Relaxed crystal structures

Zr3O4F4 (P-6), relaxed in r2SCAN:
{"group": "P-6", "cell": {"a": 6.534, "c": 4.151}, "sites": [["Zr", "3j", 0.3535, 0.0163, 0], ["O", "3j", 0.7493, -0.0042, 0], ["O", "1e", "2/3", "1/3", 0], ["F", "1c", "1/3", "2/3", 0], ["F", "3k", 0.3801, -0.0118, 0.5]]}

Zr3O4F4 (Cmmm), relaxed in r2SCAN:
{"group": "Cmmm", "cell": {"a": 6.585, "b": 11.041, "c": 4.197}, "sites": [["Zr", "2a", 0, 0, 0], ["Zr", "4i", 0, 0.3018, 0], ["O", "8p", 0.193, 0.1454, 0], ["F", "2b", 0.5, 0, 0], ["F", "2d", 0, 0, 0.5], ["F", "4j", 0, 0.3084, 0.5]]}

Lu2ZrO5 (I-4m2), relaxed in r2SCAN:
{"group": "I-4m2", "cell": {"a": 3.68, "c": 15.509}, "sites": [["Zr", "2a", 0, 0, 0], ["Lu", "4e", 0, 0, 0.3412], ["O", "2c", 0, 0.5, 0.25], ["O", "4f", 0, 0.5, 0.0659], ["O", "4f", 0, 0.5, 0.9]]}

Zr3O4F4 (P-43m), relaxed in r2SCAN:
{"group": "P-43m", "cell": {"a": 5.04}, "sites": [["Zr", "3c", 0, 0.5, 0.5], ["O", "4e", 0.2946, 0.2946, 0.2946], ["F", "4e", 0.7828, 0.7828, 0.7828]]}

Zr3O4F4 (I-42m), relaxed in r2SCAN:
{"group": "I-42m", "cell": {"a": 5.041, "c": 10.279}, "sites": [["Zr", "2a", 0, 0, 0], ["Zr", "4d", 0, 0.5, 0.25], ["O", "8i", 0.2018, 0.2018, 0.1591], ["F", "8i", 0.2302, 0.2302, 0.4088]]}

HfZrO4 (P21212), relaxed in r2SCAN:
{"group": "P2_12_12", "cell": {"a": 4.945, "b": 5.228, "c": 5.736}, "sites": [["Zr", "2a", 0, 0, 0.067], ["Hf", "2b", 0, 0.5, 0.4316], ["O", "4c", 0.2235, 0.6732, 0.1463], ["O", "4c", 0.2275, 0.1756, 0.356]]}

Zr2SnO6 (P312), relaxed in r2SCAN:
{"group": "P312", "cell": {"a": 5.311, "c": 4.592}, "sites": [["Zr", "1a", 0, 0, 0], ["Zr", "1d", "1/3", "2/3", 0.5], ["Sn", "1f", "2/3", "1/3", 0.5], ["O", "6l", 0.335, 0.0043, 0.2592]]}

ZrO(SO4) (I-4m2), relaxed in PBEsol:
{"group": "I-4m2", "cell": {"a": 6.668, "c": 4.001}, "sites": [["Zr", "2a", 0, 0, 0], ["S", "2c", 0, 0.5, 0.25], ["O", "2b", 0, 0, 0.5], ["O", "8i", 0.3203, 0, 0.9666]]}

ZrO(SO4) (I-4m2), relaxed in r2SCAN:
{"group": "I-4m2", "cell": {"a": 6.674, "c": 4.006}, "sites": [["Zr", "2a", 0, 0, 0], ["S", "2c", 0, 0.5, 0.25], ["O", "2b", 0, 0, 0.5], ["O", "8i", 0.3214, 0, 0.9652]]}

ZrO(SO4) (C2/c), relaxed in r2SCAN:
{"group": "C2/c", "cell": {"a": 7.706, "b": 7.588, "c": 7.602, "beta": 119.45}, "sites": [["Zr", "4b", 0, 0.5, 0], ["S", "4e", 0, 0.1192, 0.25], ["O", "8f", 0.1773, 0.0066, 0.3405], ["O", "8f", 0.001, 0.2301, 0.0902], ["O", "4e", 0, 0.5731, 0.25]]}

ZrO(SO4) (P4/nmm), relaxed in r2SCAN:
{"group": "P4/nmm", "origin": 2, "cell": {"a": 6.702, "c": 4.011}, "sites": [["Zr", "2c", 0.25, 0.25, 0.2182], ["S", "2a", 0.75, 0.25, 0], ["O", "2c", 0.25, 0.25, 0.7122], ["O", "8i", 0.25, 0.571, 0.2124]]}
